Relaxed point defects in Rb2US4 (I4/mmm)

Each is one defect in a periodic cell, named by the atoms that it adds and removes. Nearby atoms may have rearranged, and its site needn't be the most stable one. Unless it was free, the lattice is the bulk crystal's, which may come from another functional.

F in place of one S atom (FRb16S31U8, charge -1), loosely relaxed in r2SCAN+rVV10:
56
Lattice="-10.3103 0 0 0 -10.3103 0 -5.1552 -5.1552 16.3407" pbc="T T T"
U -5.182 -10.305 -0.001
S -2.601 -10.251 -0.001
S -7.765 -10.196 0
U -0.029 -10.199 0.001
S -5.167 -7.734 0
F -0.055 -7.747 0
S -7.773 -5.278 0.001
U -0.025 -5.287 0.001
U -5.182 -5.161 -0.001
S -5.219 -2.578 -0.001
S -0.015 -2.599 0
Rb -7.77 -2.574 2.339
Rb -2.599 -2.579 2.334
Rb -7.677 -7.729 2.413
Rb -2.675 -7.727 2.406
S -10.339 -5.338 2.448
S -5.178 -10.316 2.458
S -10.337 -10.114 2.458
S -5.18 -5.143 2.459
S -7.733 -7.729 5.721
S -2.58 -7.728 5.718
S -7.748 -2.575 5.694
S -2.567 -2.575 5.692
Rb -10.312 -10.293 5.796
Rb -5.157 -10.31 5.791
Rb -10.311 -5.167 5.794
Rb -5.157 -5.15 5.793
S -7.734 -10.308 8.171
S -2.58 -10.308 8.169
S -10.313 -7.731 8.188
U -7.733 -7.731 8.184
S -5.157 -7.731 8.177
U -2.582 -7.731 8.181
S -7.735 -5.153 8.171
S -2.579 -5.153 8.169
S -10.314 -2.576 8.164
U -7.738 -2.575 8.159
S -5.157 -2.575 8.153
U -2.578 -2.576 8.156
Rb -10.316 -10.308 10.547
Rb -5.158 -10.323 10.547
Rb -10.314 -5.156 10.549
Rb -5.16 -5.139 10.545
S -12.891 -12.886 10.619
S -7.738 -12.886 10.622
S -12.903 -7.732 10.646
S -7.723 -7.733 10.648
Rb -12.829 -12.885 13.928
Rb -7.829 -12.882 13.934
S -5.179 -10.498 13.895
S -10.334 -10.3 13.88
S -10.332 -5.16 13.881
S -5.18 -4.958 13.884
Rb -12.925 -7.73 14.002
Rb -7.751 -7.736 14.007
S -7.747 -10.395 16.338

F in place of one S atom (FRb16S31U8, atomic moments summing to 1.1 μB), loosely relaxed in r2SCAN+rVV10:
56
Lattice="-10.3103 0 0 0 -10.3103 0 -5.1552 -5.1552 16.3407" pbc="T T T"
U -5.147 -10.314 0.016
U -10.307 -5.161 0.016
S -10.291 -2.589 0.038
U -10.301 -0.007 0.002
S -7.719 -0.018 0.025
S -2.572 -10.3 0.095
S -10.319 -7.735 0.083
F -10.267 -10.338 2.121
Rb -7.658 -7.67 2.359
Rb -2.657 -7.652 2.371
S -5.156 -5.157 2.446
Rb -2.644 -2.657 2.361
Rb -7.663 -2.646 2.362
S -5.172 -10.313 2.477
S -10.31 -5.146 2.477
Rb -10.308 -10.31 5.72
S -7.762 -7.761 5.707
S -2.549 -7.762 5.708
S -7.76 -2.552 5.707
S -2.55 -2.55 5.708
Rb -5.155 -10.311 5.779
Rb -10.309 -5.155 5.779
Rb -5.156 -5.155 5.766
S -5.155 -7.734 8.136
S -7.734 -5.156 8.137
S -2.577 -5.156 8.137
S -5.155 -2.578 8.138
S -10.311 -12.881 8.168
S -12.881 -10.311 8.17
S -7.74 -10.311 8.168
S -10.311 -7.741 8.17
U -7.734 -7.735 8.157
U -2.577 -7.734 8.157
U -7.734 -2.577 8.157
U -2.576 -2.577 8.158
Rb -5.157 -5.156 10.547
S -12.9 -12.902 10.6
S -7.721 -12.9 10.597
Rb -10.31 -10.312 10.557
Rb -5.156 -10.312 10.562
S -12.902 -7.72 10.598
S -7.719 -7.722 10.598
Rb -10.309 -5.156 10.563
S -10.308 -10.312 13.862
S -5.15 -10.331 13.902
S -10.276 -5.158 13.903
S -5.171 -5.145 13.871
Rb -12.898 -12.903 13.975
Rb -7.712 -12.907 13.97
Rb -12.895 -7.725 13.965
Rb -7.713 -7.72 13.975
S -10.302 -12.885 16.327
S -12.878 -10.311 16.33
U -10.307 -10.314 16.313
S -7.735 -10.317 16.327
S -10.309 -7.742 16.328

F in place of one S atom (FRb32S63U16, charge +1), relaxed in r2SCAN+rVV10:
112
Lattice="-10.3103 -10.3103 0 10.3103 -10.3103 0 0 0 16.3407" pbc="T T T"
S -2.574 -15.462 0.018
U 0 -15.464 0.033
S 2.574 -15.464 0.019
S -5.152 -12.885 0.014
S 0.001 -12.896 0.012
S 5.153 -12.885 0.021
U -5.15 -10.311 0.026
S -2.582 -10.311 0.013
U 0.002 -10.312 0.013
S 2.587 -10.311 0.013
U 5.155 -10.311 0.036
S -5.151 -7.737 0.014
S 0.002 -7.728 0.012
S 5.154 -7.737 0.02
U -5.155 -5.156 0.014
S -2.574 -5.161 0.015
U 0.001 -5.16 0.029
S 2.575 -5.159 0.016
U 5.155 -5.156 0.014
U 0.003 -0.002 0.032
S -0.002 -18.086 0.1
S -7.77 -10.31 0.072
S 7.776 -10.312 0.108
S 0.002 -2.539 0.086
F -10.284 -10.32 2.135
Rb -7.651 -12.967 2.422
Rb -2.576 -12.885 2.419
Rb 2.575 -12.887 2.42
S 0.003 -10.312 2.448
Rb -7.65 -7.656 2.423
Rb -2.575 -7.737 2.418
Rb 2.574 -7.735 2.42
Rb 7.644 -7.643 2.429
Rb -2.662 -2.669 2.427
S -0.001 -15.464 2.47
S -5.16 -10.311 2.464
S 5.152 -10.31 2.473
S -5.154 -5.16 2.458
S 0 -5.155 2.467
S 5.154 -5.152 2.459
S -2.58 -12.893 5.743
S 2.582 -12.892 5.744
S -7.753 -7.752 5.73
S 7.752 -7.753 5.733
S -2.581 -7.729 5.741
S 2.583 -7.73 5.744
S -2.558 -2.558 5.732
S 2.558 -2.559 5.729
Rb 0 -15.458 5.821
Rb -5.146 -10.311 5.817
Rb 0.001 -10.311 5.807
Rb 5.148 -10.311 5.823
Rb -5.155 -5.155 5.816
Rb 0.001 -5.164 5.819
Rb 5.155 -5.156 5.817
Rb 0 -0.001 5.77
S 0 -18.051 8.186
S -2.576 -15.47 8.189
S 2.577 -15.47 8.188
S -5.159 -12.887 8.186
U -2.578 -12.889 8.188
S 0 -12.888 8.188
U 2.578 -12.889 8.19
S 5.159 -12.887 8.19
S -7.74 -10.311 8.183
S -2.577 -10.311 8.186
S 2.578 -10.311 8.189
S 7.74 -10.311 8.187
U -7.735 -7.736 8.186
S -5.159 -7.735 8.186
U -2.578 -7.733 8.187
S 0 -7.734 8.187
U 2.578 -7.733 8.189
S 5.159 -7.735 8.191
U 7.735 -7.736 8.189
S -2.576 -5.152 8.187
S 2.577 -5.152 8.187
U -2.575 -2.576 8.187
S 0 -2.571 8.185
U 2.575 -2.576 8.185
Rb 0 -15.466 10.572
S -2.578 -12.887 10.634
S 2.577 -12.889 10.636
Rb -5.155 -10.311 10.568
Rb -0.001 -10.311 10.564
Rb 5.155 -10.311 10.575
S -7.736 -7.738 10.633
S -2.578 -7.734 10.633
S 2.576 -7.733 10.635
S 7.738 -7.737 10.636
Rb -5.155 -5.157 10.566
Rb 0 -5.156 10.57
Rb 5.155 -5.155 10.566
S -2.572 -2.575 10.635
S 2.574 -2.574 10.633
Rb 0.001 -0.001 10.569
S 0.001 -15.522 13.941
S 5.154 -15.463 13.917
S -5.199 -10.311 13.934
S 0.004 -10.313 13.919
S 5.218 -10.311 13.944
S 10.3 -10.307 13.94
S 5.156 -5.158 13.917
S 0.001 -5.106 13.937
Rb -2.576 -12.892 13.956
Rb 2.582 -12.891 13.958
Rb -7.73 -7.728 13.967
Rb -2.577 -7.732 13.955
Rb 2.583 -7.733 13.957
Rb 7.73 -7.731 13.972
Rb -2.58 -2.58 13.97
Rb 2.582 -2.583 13.965
